Relaxed surfaces of NaFeMnO4 (Pmmn)

Miller indices refer to the conventional cell with roughly a = 5.8 Å, b = 11.2 Å, c = 5.0 Å. A slab's termination, or an adsorbate's site, needn't be the most stable one. Unless it was free, the lattice is the bulk crystal's, which may come from another functional.

A (010) slab (8 Fe, 8 Mn, 8 Na and 32 O atoms), relaxed in r2SCAN:
56
Lattice="5.7672 0 0 0 10.1332 0 0 0 26.0337" pbc="T T F"
Na 4.325 3.427 7.692
Na 1.442 8.508 7.678
O 4.325 1.83 9.216
O 1.442 1.851 9.22
O 2.915 4.188 9.189
O 5.736 4.188 9.189
O 1.442 6.919 9.192
O 0.004 9.254 9.185
O 2.88 9.254 9.185
O 4.325 6.887 9.256
Fe 1.442 5.134 10.027
Fe 1.442 0.093 10.17
Fe 4.325 0.056 10.167
Mn 0.015 2.596 10.242
Mn 2.869 2.596 10.242
Mn 2.89 7.663 10.246
Mn 5.761 7.663 10.246
Fe 4.325 5.142 10.312
O 2.885 0.983 11.24
O 5.766 0.983 11.24
O 4.325 3.346 11.24
O 1.442 3.402 11.201
O 0.029 6.051 11.244
O 2.855 6.051 11.244
O 4.325 8.424 11.23
O 1.442 8.461 11.219
Na 4.325 1.835 13.003
Na 1.442 5.069 12.976
Na 4.325 6.901 13.03
Na 1.442 0.002 13.057
O 0.029 0.983 14.788
O 2.855 0.983 14.788
O 1.442 3.393 14.814
O 4.325 3.355 14.803
O 2.885 6.048 14.792
O 5.766 6.048 14.792
O 4.325 8.411 14.792
O 1.442 8.467 14.831
Fe 4.325 0.074 15.72
Mn 2.89 2.595 15.787
Mn 5.761 2.595 15.787
Mn 0.015 7.661 15.79
Mn 2.869 7.661 15.79
Fe 4.325 5.121 15.866
Fe 1.442 5.158 15.862
Fe 1.442 0.065 16.006
O 4.325 1.819 16.777
O 1.442 1.851 16.841
O 0.004 4.185 16.847
O 2.88 4.185 16.847
O 1.442 6.916 16.813
O 4.325 6.895 16.816
O 2.915 9.253 16.844
O 5.736 9.253 16.844
Na 4.325 8.491 18.34
Na 1.442 3.44 18.355

A (010) slab (4 Fe, 4 Mn, 4 Na and 16 O atoms, net moment 0.9 μB), relaxed in r2SCAN with the first 10 atoms held:
28
Lattice="5.0666 0 0 0 5.7672 0 0 0 24.2684" pbc="T T F"
Fe 5.058 1.442 10.077
Mn 2.533 0 10.213
Mn 2.533 2.884 10.213
Fe 0.009 4.325 10.35
O 1.725 1.442 11.184
O 1.793 4.325 11.231
O 4.136 0.027 11.252
O 4.136 2.857 11.252
Na 0.027 1.442 13.017
Na 3.258 4.325 13.017
Na 1.786 1.442 7.59
Na 4.935 4.325 7.635
O 0.927 2.907 9.114
O 0.927 5.744 9.114
O 3.297 1.442 9.157
O 3.333 4.325 9.207
O 1.675 4.325 14.686
O 1.606 1.442 14.758
O 4.081 2.919 14.762
O 4.081 5.732 14.762
Mn 2.397 2.895 15.728
Mn 2.397 5.756 15.728
Fe 4.924 4.325 15.776
Fe 4.917 1.442 15.998
O 3.122 1.442 16.714
O 0.768 2.982 16.694
O 3.158 4.325 16.687
O 0.768 5.669 16.694
